Relaxed structures: Fr2MnCl4

In Fr2MnCl4, one Cl atom in 16 (next to 1 Mn) was replaced by S, Br or Te. All runs used one cell of 28 atoms, in which the atoms and the lattice relaxed.

S substituting for Cl (next to 1 Mn) in Fr2MnCl4 (I4/mmm), 1 in 16, spin-polarized, relaxed in HSE06:
28
Lattice="2.61 -2.61 -8.6341 -0.0004 -10.4365 -0.0012 -10.4365 -0.0004 0.0012" pbc="T T T"
Mn -7.826 -13.044 -8.628
Mn -2.612 -7.829 -8.628
Mn -2.609 -2.609 -8.629
Mn -7.829 -7.827 -8.52
S -7.831 -7.825 -6.249
Fr -5.232 -10.423 -6.15
Fr 0.014 -10.425 -6.149
Cl -2.607 -7.828 -6.143
Fr -5.23 -5.232 -6.147
Fr 0.013 -5.231 -6.125
Cl -7.827 -2.612 -6.141
Cl -2.609 -2.61 -6.138
Cl -5.217 -10.438 -2.496
Cl -0.002 -10.44 -2.489
Fr -7.83 -7.825 -2.54
Fr -2.607 -7.826 -2.491
Cl -5.215 -5.217 -2.487
Fr -7.828 -2.612 -2.49
Fr -2.607 -2.611 -2.492
Cl -0.001 -5.217 -2.387
Cl -7.84 -10.432 -0.012
Cl -5.223 -7.815 -0.012
Cl 0.004 -7.778 -0.025
Cl -7.877 -5.223 -0.023
Cl -2.553 -5.217 -0.009
Cl -0.002 -2.665 -0.009
Cl -5.216 -2.621 -0.001
Cl -2.597 -0.003 -0.001

S substituting for Cl (next to 1 Mn) in Fr2MnCl4 (I4/mmm), 1 in 16, spin-polarized, relaxed in PBEsol:
28
Lattice="2.5428 -2.5428 -8.4254 -0.0006 -10.1744 0.0007 -10.1744 -0.0006 -0.0007" pbc="T T T"
Mn -7.631 -12.716 -8.422
Mn -2.547 -7.631 -8.422
Cl -2.541 -5.096 -8.424
Mn -2.545 -2.542 -8.421
Cl 0.009 -2.547 -8.424
Mn -7.632 -7.63 -8.283
S -7.631 -7.631 -6.125
Fr -5.102 -10.161 -6.007
Fr 0.012 -10.16 -6.006
Cl -2.544 -7.63 -5.989
Fr -5.101 -5.1 -6.006
Fr 0.013 -5.101 -5.977
Cl -7.632 -2.544 -5.99
Cl -2.544 -2.544 -5.982
Fr -7.632 -7.631 -2.488
Cl -5.085 -10.177 -2.443
Cl -0.004 -10.177 -2.434
Fr -2.544 -7.631 -2.426
Cl -5.085 -5.084 -2.435
Fr -7.631 -2.544 -2.427
Fr -2.544 -2.544 -2.427
Cl -0.003 -5.084 -2.288
Cl -7.641 -10.169 -0.013
Cl -5.093 -7.622 -0.013
Cl 0.005 -7.586 -0.028
Cl -7.676 -5.093 -0.029
Cl -2.499 -5.084 -0.014
Cl -0.003 -2.589 -0.014

S substituting for Cl (next to 1 Mn) in Fr2MnCl4 (I4/mmm), 1 in 16, spin-polarized, relaxed in r2SCAN:
28
Lattice="2.5891 -2.5891 -8.5778 -0.0006 -10.3595 0.0008 -10.3595 -0.0006 -0.0008" pbc="T T T"
Mn -7.77 -12.946 -8.573
Mn -2.594 -7.77 -8.573
Mn -2.592 -2.588 -8.576
Mn -7.772 -7.769 -8.431
S -7.77 -7.77 -6.231
Fr -5.19 -10.35 -6.101
Fr 0.008 -10.35 -6.1
Cl -2.59 -7.769 -6.099
Fr -5.189 -5.188 -6.101
Fr 0.009 -5.189 -6.066
Cl -7.77 -2.59 -6.1
Cl -2.591 -2.589 -6.094
Cl -5.177 -10.363 -2.486
Cl -0.003 -10.362 -2.477
Fr -7.771 -7.769 -2.548
Fr -2.59 -7.769 -2.485
Cl -5.177 -5.177 -2.478
Fr -7.77 -2.591 -2.486
Fr -2.589 -2.591 -2.486
Cl -0.003 -5.177 -2.333
Cl -7.781 -10.355 -0.015
Cl -5.185 -7.759 -0.015
Cl 0.005 -7.724 -0.027
Cl -7.815 -5.185 -0.028
Cl -2.544 -5.177 -0.012
Cl -5.176 -2.601 0
Cl -0.003 -2.636 -0.012
Cl -2.579 -0.004 0

Br substituting for Cl (next to 1 Mn) in Fr2MnCl4 (I4/mmm), 1 in 16, spin-polarized, relaxed in HSE06:
28
Lattice="2.6144 -2.6144 -8.7223 0.0001 -10.4596 0.0006 -10.4596 0.0001 -0.0006" pbc="T T T"
Cl -2.605 -10.462 -8.721
Cl 2.604 -10.452 -8.72
Cl -5.237 -7.834 -8.721
Cl -5.228 -2.625 -8.721
Fr -5.203 -10.486 -6.213
Fr -0.027 -10.487 -6.209
Cl -2.613 -7.842 -6.22
Fr -5.202 -5.202 -6.21
Fr -0.028 -5.202 -6.224
Cl -7.847 -2.617 -6.221
Cl -2.613 -2.616 -6.213
Br -7.847 -7.842 -6.082
Cl -5.227 -10.462 -2.52
Cl -0.003 -10.462 -2.511
Fr -2.616 -7.846 -2.522
Cl -5.227 -5.227 -2.511
Cl -0.003 -5.227 -2.545
Fr -7.843 -2.613 -2.522
Fr -2.616 -2.613 -2.512
Fr -7.843 -7.846 -2.428
Mn -0.003 -5.227 -0.051
Cl -2.617 -10.46 -0.011
Mn -5.226 -5.227 -0.005
Cl -2.608 -5.229 -0.012
Cl -5.229 -2.612 -0.012
Cl -0.001 -2.621 -0.012
Mn -5.227 -0.003 -0.012
Mn -0.003 -0.003 -0.005

Br substituting for Cl (next to 1 Mn) in Fr2MnCl4 (I4/mmm), 1 in 16, spin-polarized, relaxed in PBEsol:
28
Lattice="2.5519 -2.5519 -8.5163 -0.0001 -10.2082 0.0002 -10.2082 -0.0001 -0.0002" pbc="T T T"
Cl -2.542 -10.208 -8.513
Cl 2.541 -10.2 -8.512
Cl -5.112 -7.645 -8.512
Cl -5.105 -2.562 -8.513
Fr -5.083 -10.229 -6.072
Fr -0.021 -10.229 -6.071
Cl -2.55 -7.654 -6.067
Fr -5.083 -5.083 -6.071
Fr -0.021 -5.083 -6.086
Cl -7.658 -2.554 -6.067
Cl -2.551 -2.554 -6.06
Br -7.658 -7.654 -5.941
Cl -5.103 -10.21 -2.46
Cl -0.002 -10.21 -2.456
Fr -2.555 -7.659 -2.451
Cl -5.103 -5.103 -2.456
Cl -0.001 -5.103 -2.496
Fr -7.654 -2.55 -2.451
Fr -7.654 -7.659 -2.376
Fr -2.555 -2.55 -2.447
Mn -0.002 -5.102 -0.062
Cl -2.552 -10.208 -0.01
Mn -5.102 -5.102 -0.004
Cl -2.545 -5.104 -0.01
Cl -5.104 -2.553 -0.01
Cl 0 -2.56 -0.01
Mn -5.102 -0.002 -0.006
Mn -0.002 -0.002 -0.004

Br substituting for Cl (next to 1 Mn) in Fr2MnCl4 (I4/mmm), 1 in 16, spin-polarized, relaxed in r2SCAN:
28
Lattice="2.5969 -2.5969 -8.6727 0 -10.3895 0.0006 -10.3895 0 -0.0006" pbc="T T T"
Cl -2.585 -10.392 -8.671
Cl 2.584 -10.383 -8.669
Cl -5.201 -7.779 -8.669
Cl -5.192 -2.609 -8.671
Fr -5.167 -10.417 -6.172
Fr -0.028 -10.418 -6.169
Cl -2.595 -7.789 -6.182
Fr -5.166 -5.166 -6.169
Fr -0.029 -5.166 -6.185
Cl -7.795 -2.599 -6.183
Cl -2.596 -2.599 -6.178
Br -7.795 -7.789 -6.04
Cl -5.194 -10.391 -2.508
Cl -0.001 -10.391 -2.5
Fr -2.599 -7.794 -2.513
Cl -5.194 -5.194 -2.5
Cl -0.001 -5.194 -2.533
Fr -7.79 -2.595 -2.514
Fr -2.599 -2.595 -2.506
Fr -7.79 -7.794 -2.414
Mn -0.003 -5.192 -0.051
Cl -2.601 -10.39 -0.014
Mn -5.192 -5.192 -0.005
Cl -2.591 -5.194 -0.012
Cl -5.194 -2.594 -0.014
Cl -0.001 -2.604 -0.012
Mn -5.192 -0.003 -0.013
Mn -0.003 -0.003 -0.005

Te substituting for Cl (next to 1 Mn) in Fr2MnCl4 (I4/mmm), 1 in 16, spin-polarized, relaxed in HSE06:
28
Lattice="2.6224 -2.6224 -8.7904 -0.0066 -10.5365 0.0121 -10.5365 -0.0066 -0.0121" pbc="T T T"
Cl 2.596 -10.55 -8.775
Cl -2.626 -10.549 -8.785
Cl -5.258 -7.874 -8.787
Cl -5.259 -2.652 -8.797
Fr -5.187 -10.627 -6.288
Fr -0.104 -10.62 -6.273
Cl -2.64 -7.886 -6.297
Fr -5.188 -5.174 -6.285
Fr -0.101 -5.171 -6.313
Cl -7.922 -2.638 -6.309
Cl -2.641 -2.631 -6.288
Te -7.915 -7.899 -6.067
Cl -5.262 -10.552 -2.541
Cl -0.017 -10.539 -2.502
Fr -2.637 -7.901 -2.52
Cl -5.269 -5.261 -2.514
Cl -0.007 -5.264 -2.533
Fr -7.907 -2.641 -2.532
Fr -2.636 -2.635 -2.502
Fr -7.906 -7.909 -2.298
Mn -0.017 -5.254 -0.07
Mn -5.266 -10.548 -0.038
Cl -2.663 -10.543 -0.015
Mn -5.264 -5.261 -0.018
Cl -2.668 -5.25 -0.034
Cl -5.265 -2.615 -0.027
Cl -0.021 -2.603 -0.034
Mn -0.011 -0.008 -0.018

Te substituting for Cl (next to 1 Mn) in Fr2MnCl4 (I4/mmm), 1 in 16, spin-polarized, relaxed in PBEsol:
28
Lattice="2.5614 -2.5614 -8.5238 0.001 -10.2473 0.0008 -10.2473 0.001 -0.0008" pbc="T T T"
Mn -7.691 -7.679 -8.489
Fr -5.056 -10.313 -6.085
Fr -0.066 -10.315 -6.079
Cl -2.558 -7.681 -6.112
Fr -5.056 -5.056 -6.08
Fr -0.069 -5.054 -6.081
Cl -7.69 -2.564 -6.113
Cl -2.56 -2.563 -6.097
Te -7.69 -7.68 -5.933
Cl -5.115 -10.255 -2.46
Fr -2.562 -7.687 -2.466
Fr -7.684 -2.561 -2.467
Cl -0.006 -10.256 -2.429
Cl -5.115 -5.116 -2.43
Cl -0.005 -5.118 -2.379
Fr -2.562 -2.561 -2.447
Fr -7.684 -7.686 -2.337
Mn -5.118 -10.252 -0.026
Cl -2.557 -10.249 -0.03
Cl -5.104 -7.681 -0.017
Cl -0.019 -7.622 -0.017
Cl -7.749 -5.104 -0.017
Mn -5.118 -5.119 -0.006
Cl -2.499 -5.12 -0.031
Cl -5.121 -2.565 -0.03
Cl -0.003 -2.624 -0.031
Cl -7.689 -0.018 -0.018
Mn -0.004 -0.005 -0.006

Te substituting for Cl (next to 1 Mn) in Fr2MnCl4 (I4/mmm), 1 in 16, spin-polarized, relaxed in r2SCAN:
28
Lattice="2.6052 -2.6052 -8.6983 0.0012 -10.4288 0.0028 -10.4288 0.0012 -0.0028" pbc="T T T"
Fr -5.139 -10.502 -6.197
Fr -0.078 -10.507 -6.187
Cl -2.605 -7.816 -6.243
Fr -5.136 -5.135 -6.19
Fr -0.083 -5.131 -6.197
Cl -7.827 -2.608 -6.246
Cl -2.608 -2.606 -6.234
Te -7.828 -7.813 -5.993
Cl -5.206 -10.436 -2.512
Cl -0.004 -10.437 -2.469
Fr -2.601 -7.818 -2.535
Cl -5.206 -5.209 -2.472
Cl -0.005 -5.209 -2.471
Fr -7.825 -2.612 -2.538
Fr -2.603 -2.611 -2.509
Fr -7.826 -7.816 -2.368
Mn -5.207 -10.434 -0.037
Cl -2.603 -10.43 -0.036
Cl -5.191 -7.817 -0.02
Cl -0.021 -7.755 -0.003
Cl -7.888 -5.191 -0.005
Mn -5.204 -5.208 -0.004
Cl -2.544 -5.211 -0.024
Mn -0.005 -5.208 -0.001
Cl -0.003 -2.67 -0.024
Cl -5.212 -2.61 -0.039
Cl -7.825 -0.021 -0.023
Mn -0.006 -0.009 -0.004
